Relaxed point defects in Tc11W9Zn3Si37 (P4mm)

Each is one defect in a periodic cell, named by the atoms that it adds and removes. Nearby atoms may have rearranged, and its site needn't be the most stable one. Unless it was free, the lattice is the bulk crystal's, which may come from another functional.

One interstitial H atom (HSi74Tc22W18Zn6), relaxed in r2SCAN with the lattice free:
121
Lattice="-4.5008 -4.5008 0 -9.0055 0.0039 -0.0014 22.5076 -0.0035 -38.9741" pbc="T T T"
Si 11.249 -4.499 -37.67
Si 15.752 -4.501 -37.67
Si 18.002 -2.251 -37.67
Si 13.499 -2.249 -37.67
Zn 8.997 -4.497 -36.419
Zn 13.5 -4.5 -36.419
Si 11.248 -2.248 -36.364
Si 15.751 -2.25 -36.362
Tc 6.744 -4.497 -35.036
Tc 11.249 -4.499 -35.035
Tc 8.996 -2.245 -35.036
Tc 13.499 -2.249 -35.035
Si 8.996 -4.497 -33.853
Si 13.5 -4.5 -33.85
Si 11.247 -2.247 -33.816
Si 15.751 -2.25 -33.813
Si 11.252 -4.494 -32.509
Si 13.494 -2.252 -32.509
Si 9.002 -2.241 -32.508
Si 11.241 -0.002 -32.508
Tc 15.751 -2.25 -31.252
Tc 11.246 -2.245 -31.254
W 8.994 -4.495 -31.228
W 13.498 -4.498 -31.212
Si 6.76 -4.487 -29.904
Si 8.987 -2.261 -29.904
Si 13.534 -2.217 -29.916
Si 15.718 -0.033 -29.916
Zn 11.337 -2.337 -28.658
Si 4.375 -4.377 -28.624
Zn 6.755 -2.256 -28.614
Si 13.503 -0.002 -28.572
H 10.111 -1.111 -28.06
Tc 9.013 -2.266 -27.215
Tc 4.504 -2.25 -27.214
Tc 6.749 -0.005 -27.214
Tc 11.266 -0.013 -27.215
Si 4.491 -4.493 -25.964
Si 6.75 -2.251 -26.035
Si 11.275 -2.275 -26.01
Si 13.506 -0.005 -25.975
Si 4.508 -2.251 -24.667
Si 9.007 -2.256 -24.667
Si 6.75 -0.009 -24.667
Si 11.256 -0.007 -24.667
W 2.253 -2.254 -23.394
W 6.755 -2.256 -23.394
W 4.502 -0.003 -23.376
W 9.005 -0.005 -23.375
Si 4.504 -2.254 -22.079
Si 9.006 -2.256 -22.079
Si 6.754 -0.004 -22.079
Si 11.256 -0.006 -22.079
Si 2.252 -2.254 -20.762
Si 6.755 -2.255 -20.762
Si 4.502 -0.003 -20.763
Si 9.005 -0.005 -20.762
W 0 -2.252 -19.455
W 4.503 -2.254 -19.454
W 2.251 -0.002 -19.455
W 6.753 -0.004 -19.454
Si 2.251 -2.253 -18.172
Si 6.754 -2.255 -18.172
Si 4.502 -0.003 -18.18
Si 9.005 -0.005 -18.179
Si 0 -2.252 -16.864
Si 4.503 -2.254 -16.863
Si 2.251 -0.001 -16.864
Si 6.753 -0.004 -16.863
Tc -2.252 -2.251 -15.591
Tc 2.251 -2.252 -15.591
Tc 4.502 -0.003 -15.631
Tc 9.005 -0.005 -15.63
Si 0 -2.252 -14.27
Si 4.502 -2.254 -14.269
Si 2.25 -0.001 -14.27
Si 6.753 -0.003 -14.269
Si -2.252 -2.25 -12.957
Si 2.251 -2.252 -12.956
Zn -0.002 0 -13.02
Zn 4.501 -0.002 -13.02
Tc -0.001 -2.251 -11.639
Tc -4.504 -2.249 -11.639
Tc -2.253 0.001 -11.639
Tc 2.25 -0.001 -11.639
Si -0.002 0 -10.461
Si 4.501 -0.002 -10.461
Si -2.252 -2.25 -10.401
Si 2.251 -2.252 -10.4
Si -0.001 -2.251 -9.099
Si -4.504 -2.249 -9.1
Si -2.253 0.001 -9.1
Si 2.249 -0.001 -9.099
W 2.25 -2.252 -7.803
W -2.253 -2.25 -7.803
W -0.002 0.001 -7.822
W 4.501 -0.001 -7.821
Si -0.001 -2.251 -6.512
Si -4.504 -2.249 -6.513
Si -2.254 0.002 -6.513
Si 2.249 0 -6.512
Si -6.756 -2.247 -5.193
Si -2.253 -2.249 -5.192
Si -4.505 0.003 -5.197
Si -0.003 0.001 -5.196
W -11.258 -4.497 -3.884
W -6.755 -4.499 -3.883
W -9.007 -2.246 -3.884
W -4.505 -2.248 -3.883
Si -9.007 -4.497 -2.613
Si -4.504 -4.5 -2.612
Si -6.756 -2.247 -2.604
Si -2.253 -2.249 -2.603
Si -11.258 -4.496 -1.296
Si -6.755 -4.498 -1.294
Si -9.008 -2.246 -1.296
Si -4.505 -2.248 -1.294
Tc -9.008 -4.496 -0.061
Tc -0.001 0 -0.06
Tc -6.759 -2.244 -0.022
Tc -2.253 -2.249 -0.021
